Relaxed structures: P63mc BeO(10-10) on I-43m Li3NbO4(100)

6 cells of BeO(10-10) on 1 of Li3NbO4(100), with [0001] along [001]; the film is strained by +3.6% and −4.3% in the plane and −0.1% along its normal. The learned potential PET-MAD placed the film on the substrate, for up to three pairs of terminations. DFT then relaxed up to 6 Å on each side of the interface, with the rest of the substrate held and the rest of the film rigid, and the same atoms of each slab alone.

The interface (84 Be, 60 Li, 20 Nb and 164 O atoms), relaxed in r2SCAN+rVV10:
328
Lattice="8.3594 0 0 0 8.3594 0 0 0 50.4" pbc="T T F"
O 3.274 3.271 7.218
O 5.087 5.08 7.206
Li 3.192 0.909 7.304
Li 7.304 1.058 7.327
O 5.178 1.194 7.271
Li 0.918 3.193 7.308
O 7.164 3.179 7.273
O 1.199 5.178 7.274
Li 7.44 5.166 7.303
O 3.184 7.162 7.269
Li 1.058 7.301 7.332
Li 5.168 7.451 7.302
O 1.038 1.033 7.456
Nb 5.292 3.066 7.546
Nb 3.071 5.291 7.547
O 7.321 7.318 7.454
Nb 1.186 1.184 9.299
Nb 7.175 7.173 9.298
O 5.226 3.132 9.395
O 3.135 5.228 9.395
O 3.052 1.031 9.459
Li 5.063 0.999 9.478
O 7.407 0.953 9.525
O 1.033 3.051 9.457
Li 7.359 3.295 9.477
Li 1 5.065 9.475
O 7.325 5.308 9.457
O 5.309 7.326 9.458
O 0.954 7.404 9.525
Li 3.296 7.358 9.479
Li 3.157 3.155 9.645
Li 5.204 5.2 9.65
O 0.947 0.946 11.445
Li 5.197 3.16 11.41
Li 3.16 5.199 11.41
O 7.413 7.413 11.447
Li 3.287 1 11.497
O 5.316 1.031 11.522
O 7.328 3.043 11.521
Li 1.003 3.285 11.495
Li 7.357 5.072 11.497
O 1.031 5.316 11.523
O 3.044 7.327 11.523
Li 5.074 7.355 11.496
O 3.149 3.149 11.624
O 5.21 5.21 11.624
Nb 7.181 1.179 11.666
Nb 1.179 7.181 11.666
O 7.329 1.031 13.529
Nb 3.001 3.001 13.488
Nb 5.358 5.358 13.488
O 1.031 7.329 13.529
O 3.149 1.137 13.636
O 1.137 3.149 13.636
O 7.222 5.21 13.636
O 5.21 7.222 13.636
Li 5.191 0.886 13.656
O 5.133 3.227 13.714
Li 7.473 3.169 13.656
O 3.227 5.133 13.714
Li 0.886 5.191 13.656
Li 3.169 7.473 13.656
Li 1.011 1.011 13.78
Li 7.349 7.349 13.78
Li 7.349 1.011 15.553
O 3.227 3.227 15.62
O 5.133 5.133 15.62
Li 1.011 7.349 15.553
Li 3.169 0.886 15.677
O 5.21 1.137 15.697
O 7.222 3.149 15.697
Li 0.886 3.169 15.677
O 1.137 5.21 15.697
Li 7.473 5.191 15.677
O 3.149 7.222 15.697
Li 5.191 7.473 15.677
O 1.031 1.031 15.804
Nb 5.358 3.001 15.845
Nb 3.001 5.358 15.845
O 7.329 7.329 15.804
Nb 1.179 1.179 17.668
O 5.21 3.149 17.709
O 3.149 5.21 17.709
Nb 7.181 7.181 17.668
O 3.042 1.031 17.816
Li 5.066 1.011 17.835
O 1.031 3.042 17.816
Li 7.349 3.293 17.835
Li 1.011 5.066 17.835
O 7.329 5.317 17.816
Li 3.293 7.349 17.835
O 5.317 7.329 17.816
O 7.406 0.953 17.893
O 0.953 7.406 17.893
Li 3.169 3.169 17.96
Li 5.191 5.191 17.96
Li 5.191 3.169 19.732
Li 3.169 5.191 19.732
O 0.953 0.953 19.799
O 7.406 7.406 19.799
Li 3.293 1.011 19.857
O 5.317 1.031 19.877
O 7.329 3.042 19.877
Li 1.011 3.293 19.857
Li 7.349 5.066 19.857
O 1.031 5.317 19.877
O 3.042 7.329 19.877
Li 5.066 7.349 19.857
Nb 7.181 1.179 20.025
O 3.149 3.149 19.984
O 5.21 5.21 19.984
Nb 1.179 7.181 20.025
Nb 3.01 3.002 21.85
Nb 5.344 5.341 21.845
O 7.322 1.025 21.889
O 0.997 7.33 21.887
Li 5.2 0.915 22.021
O 3.161 1.138 21.979
O 1.133 3.15 21.955
Li 7.382 3.168 22.003
Li 0.843 5.171 22.006
O 7.207 5.224 22.011
O 5.219 7.218 22.005
Li 3.183 7.464 22.002
Li 1.003 1.032 22.089
O 5.148 3.235 22.088
O 3.241 5.129 22.055
Li 7.302 7.358 22.132
Li 0.776 3.171 23.826
Li 0.958 7.302 23.792
O 3.238 3.24 23.948
Li 5.217 7.476 23.948
Li 3.17 0.854 24.018
Li 7.335 0.995 24.041
O 7.196 3.152 24.031
O 3.099 7.204 23.981
O 1.074 1.128 24.135
O 5.197 1.134 24.092
O 5.133 5.15 24.052
O 1.092 5.16 24.087
Li 7.396 5.309 24.161
Nb 2.975 5.357 24.219
Nb 5.359 3.003 24.268
O 7.272 7.373 24.343
O 3.054 0.86 26.036
Nb 1.228 1.091 25.982
O 3.111 5.228 26.045
Li 4.936 0.963 26.105
O 7.521 0.969 26.087
Li 0.873 4.831 26.087
Li 5.279 5.181 26.112
O 5.233 3.11 26.15
O 7.395 5.49 26.161
Nb 7.242 7.341 26.278
Li 3.098 7.268 26.674
Li 7.191 2.758 26.759
O 5.405 7.482 26.824
O 0.977 7.603 26.775
O 1.105 2.774 26.873
Li 3.265 3.286 26.862
Be 0.734 2.319 28.521
Be 0.769 7.715 28.47
Be 4.949 7.68 28.457
O 7.532 7.696 28.526
O 3.42 2.218 28.602
O 7.529 2.221 28.617
O 3.383 7.709 28.562
O 3.413 4.926 28.686
O 7.587 4.934 28.736
Be 4.903 2.181 28.857
Be 4.878 4.945 28.958
Be 0.699 4.962 28.96
O 1.272 0.808 29.154
Be 2.899 0.766 29.193
O 5.468 0.763 29.243
Be 7.093 0.793 29.233
O 5.471 6.338 29.332
Be 7.081 6.33 29.32
O 1.293 6.367 29.305
Be 2.915 6.355 29.288
O 1.301 3.583 29.388
Be 2.907 3.564 29.36
O 5.478 3.559 29.385
Be 7.095 3.561 29.364
Be 0.808 0.786 30.817
Be 4.974 0.745 30.868
O 3.368 0.775 30.868
O 7.561 0.769 30.862
Be 0.807 6.392 30.914
O 3.376 6.358 30.921
Be 4.977 6.382 30.919
O 7.561 6.369 30.924
Be 0.802 3.542 30.951
O 3.385 3.556 30.955
Be 4.984 3.551 30.981
O 7.559 3.552 30.963
O 5.469 2.143 31.647
O 1.289 2.151 31.643
O 1.288 7.768 31.63
Be 2.9 7.756 31.644
O 5.47 7.754 31.646
Be 7.089 7.757 31.65
Be 2.9 2.15 31.656
Be 7.088 2.149 31.656
O 1.286 4.971 31.653
Be 2.899 4.967 31.668
O 5.47 4.966 31.657
Be 7.089 4.964 31.669
Be 0.807 2.173 33.217
O 3.378 2.17 33.231
Be 4.986 2.173 33.217
O 7.558 2.17 33.231
Be 0.807 4.959 33.217
O 3.378 4.957 33.231
Be 4.986 4.959 33.217
O 7.558 4.957 33.231
Be 0.807 7.746 33.217
O 3.378 7.743 33.231
Be 4.986 7.746 33.217
O 7.558 7.743 33.231
O 1.289 0.777 33.977
Be 2.897 0.78 33.991
O 5.468 0.777 33.977
Be 7.076 0.78 33.991
O 1.289 3.564 33.977
Be 2.897 3.566 33.991
O 5.468 3.564 33.977
Be 7.076 3.566 33.991
O 1.289 6.35 33.977
Be 2.897 6.353 33.991
O 5.468 6.35 33.977
Be 7.076 6.353 33.991
Be 0.807 0.78 35.544
Be 4.986 0.78 35.544
Be 0.807 3.566 35.544
Be 4.986 3.566 35.544
Be 0.807 6.353 35.544
Be 4.986 6.353 35.544
O 3.378 0.777 35.558
O 7.558 0.777 35.558
O 3.378 3.563 35.558
O 7.558 3.563 35.558
O 3.378 6.35 35.558
O 7.558 6.35 35.558
O 1.289 2.171 36.304
Be 2.897 2.173 36.318
O 5.468 2.171 36.304
Be 7.076 2.173 36.318
O 1.289 4.957 36.304
Be 2.897 4.959 36.318
O 5.468 4.957 36.304
Be 7.076 4.959 36.318
O 1.289 7.743 36.304
Be 2.897 7.746 36.318
O 5.468 7.743 36.304
Be 7.076 7.746 36.318
Be 0.807 2.173 37.871
O 3.378 2.17 37.885
Be 4.986 2.173 37.871
O 7.558 2.17 37.885
Be 0.807 4.959 37.871
O 3.378 4.957 37.885
Be 4.986 4.959 37.871
O 7.558 4.957 37.885
Be 0.807 7.746 37.871
O 3.378 7.743 37.885
Be 4.986 7.746 37.871
O 7.558 7.743 37.885
O 1.289 0.777 38.631
Be 2.897 0.78 38.644
O 5.468 0.777 38.631
Be 7.076 0.78 38.644
O 1.289 3.564 38.631
Be 2.897 3.566 38.644
O 5.468 3.564 38.631
Be 7.076 3.566 38.644
O 1.289 6.35 38.631
Be 2.897 6.353 38.644
O 5.468 6.35 38.631
Be 7.076 6.353 38.644
Be 0.818 0.778 40.206
O 3.382 0.778 40.209
Be 4.998 0.778 40.206
O 7.562 0.778 40.209
Be 0.818 3.565 40.206
O 3.382 3.565 40.209
Be 4.998 3.565 40.206
O 7.562 3.565 40.209
Be 0.818 6.351 40.206
O 3.382 6.351 40.209
Be 4.998 6.351 40.206
O 7.562 6.351 40.209
O 1.292 2.171 40.944
Be 2.889 2.172 40.922
O 5.472 2.171 40.944
Be 7.069 2.172 40.922
O 1.292 4.958 40.944
Be 2.889 4.958 40.922
O 5.472 4.958 40.944
Be 7.069 4.958 40.922
O 1.292 7.744 40.944
Be 2.889 7.745 40.922
O 5.472 7.744 40.944
Be 7.069 7.745 40.922
O 3.383 2.172 42.542
O 7.563 2.172 42.542
O 3.383 4.958 42.542
O 7.563 4.958 42.542
O 3.383 7.745 42.542
O 7.563 7.745 42.542
Be 0.823 2.173 42.609
Be 5.002 2.173 42.609
Be 0.823 4.959 42.609
Be 5.002 4.959 42.609
Be 0.823 7.745 42.609
Be 5.002 7.745 42.609
Be 2.782 0.779 43.016
Be 6.962 0.779 43.016
Be 2.782 3.565 43.016
Be 6.962 3.565 43.016
Be 2.782 6.352 43.016
Be 6.962 6.352 43.016
O 1.304 0.779 43.242
O 5.484 0.779 43.242
O 1.304 3.566 43.242
O 5.484 3.566 43.242
O 1.304 6.352 43.242
O 5.484 6.352 43.242

The strained slab of P63mc BeO(10-10) alone (84 Be and 84 O atoms), relaxed in r2SCAN+rVV10:
168
Lattice="8.3594 0 0 0 8.3594 0 0 0 28" pbc="T T F"
O 3.39 2.176 6.679
O 7.57 2.176 6.679
O 3.39 4.962 6.679
O 7.57 4.962 6.679
O 3.39 7.749 6.679
O 7.57 7.749 6.679
Be 0.686 2.176 6.896
Be 4.866 2.176 6.896
Be 0.686 4.962 6.896
Be 4.866 4.962 6.896
Be 0.686 7.749 6.896
Be 4.866 7.749 6.896
Be 2.908 0.782 7.303
Be 7.088 0.782 7.303
Be 2.908 3.569 7.303
Be 7.087 3.569 7.303
Be 2.908 6.355 7.303
Be 7.087 6.356 7.303
O 1.287 0.782 7.377
O 5.467 0.783 7.377
O 1.287 3.569 7.377
O 5.466 3.569 7.377
O 1.287 6.355 7.377
O 5.466 6.355 7.377
Be 0.797 0.782 9.001
O 3.379 0.782 8.981
Be 4.977 0.782 9.001
O 7.558 0.782 8.981
Be 0.797 3.569 9.001
O 3.378 3.568 8.981
Be 4.976 3.569 9.001
O 7.558 3.568 8.981
Be 0.797 6.355 9.001
O 3.378 6.355 8.981
Be 4.977 6.355 9.001
O 7.558 6.355 8.981
O 1.288 2.176 9.717
Be 2.907 2.175 9.719
O 5.468 2.176 9.717
Be 7.087 2.175 9.719
O 1.288 4.962 9.717
Be 2.907 4.962 9.719
O 5.468 4.962 9.717
Be 7.086 4.962 9.719
O 1.288 7.748 9.717
Be 2.907 7.748 9.719
O 5.468 7.748 9.717
Be 7.087 7.748 9.719
Be 0.805 2.177 11.286
O 3.376 2.174 11.3
Be 4.984 2.177 11.286
O 7.556 2.174 11.3
Be 0.805 4.963 11.286
O 3.376 4.96 11.3
Be 4.984 4.963 11.286
O 7.556 4.96 11.3
Be 0.805 7.75 11.286
O 3.376 7.747 11.3
Be 4.984 7.75 11.286
O 7.556 7.747 11.3
O 1.287 0.781 12.046
O 5.466 0.781 12.046
O 1.287 3.568 12.046
O 5.466 3.568 12.046
O 1.287 6.354 12.046
O 5.466 6.354 12.046
Be 2.895 0.784 12.06
Be 7.074 0.784 12.06
Be 2.895 3.57 12.06
Be 7.074 3.57 12.06
Be 2.895 6.357 12.06
Be 7.074 6.357 12.06
Be 0.805 0.784 13.613
O 3.376 0.781 13.627
Be 4.984 0.784 13.613
O 7.556 0.781 13.627
Be 0.805 3.57 13.613
O 3.376 3.567 13.627
Be 4.984 3.57 13.613
O 7.556 3.567 13.627
Be 0.805 6.356 13.613
O 3.376 6.354 13.627
Be 4.984 6.356 13.613
O 7.556 6.354 13.627
O 1.287 2.174 14.373
Be 2.895 2.177 14.386
O 5.466 2.174 14.373
Be 7.074 2.177 14.386
O 1.287 4.961 14.373
Be 2.895 4.963 14.386
O 5.466 4.961 14.373
Be 7.074 4.963 14.386
O 1.287 7.747 14.373
Be 2.895 7.75 14.386
O 5.466 7.747 14.373
Be 7.074 7.75 14.386
Be 0.805 2.177 15.94
Be 4.984 2.177 15.94
Be 0.805 4.963 15.94
Be 4.984 4.963 15.94
Be 0.805 7.75 15.94
Be 4.984 7.75 15.94
O 3.376 2.174 15.954
O 7.556 2.174 15.954
O 3.376 4.96 15.954
O 7.556 4.96 15.954
O 3.376 7.747 15.954
O 7.556 7.747 15.954
O 1.287 0.781 16.7
Be 2.895 0.784 16.713
O 5.466 0.781 16.7
Be 7.074 0.784 16.713
O 1.287 3.568 16.7
Be 2.895 3.57 16.713
O 5.466 3.568 16.7
Be 7.074 3.57 16.713
O 1.287 6.354 16.7
Be 2.895 6.357 16.713
O 5.466 6.354 16.7
Be 7.074 6.357 16.713
Be 0.816 0.782 18.275
O 3.381 0.782 18.278
Be 4.996 0.782 18.275
O 7.56 0.782 18.278
Be 0.816 3.568 18.275
O 3.381 3.568 18.278
Be 4.996 3.568 18.275
O 7.56 3.568 18.278
Be 0.816 6.355 18.275
O 3.381 6.355 18.278
Be 4.996 6.355 18.275
O 7.56 6.355 18.278
O 1.29 2.175 19.013
Be 2.888 2.176 18.991
O 5.47 2.175 19.013
Be 7.067 2.176 18.991
O 1.29 4.962 19.013
Be 2.888 4.962 18.991
O 5.47 4.962 19.013
Be 7.067 4.962 18.991
O 1.29 7.748 19.013
Be 2.888 7.749 18.991
O 5.47 7.748 19.013
Be 7.067 7.749 18.991
O 3.381 2.176 20.611
O 7.561 2.176 20.611
O 3.381 4.962 20.611
O 7.561 4.962 20.611
O 3.381 7.749 20.611
O 7.561 7.749 20.611
Be 0.821 2.176 20.678
Be 5 2.176 20.678
Be 0.821 4.963 20.678
Be 5 4.963 20.678
Be 0.821 7.749 20.678
Be 5 7.749 20.678
Be 2.78 0.783 21.085
Be 6.96 0.783 21.085
Be 2.78 3.569 21.085
Be 6.96 3.569 21.085
Be 2.78 6.356 21.085
Be 6.96 6.356 21.085
O 1.302 0.783 21.311
O 5.482 0.783 21.311
O 1.302 3.569 21.311
O 5.482 3.569 21.311
O 1.302 6.356 21.311
O 5.482 6.356 21.311
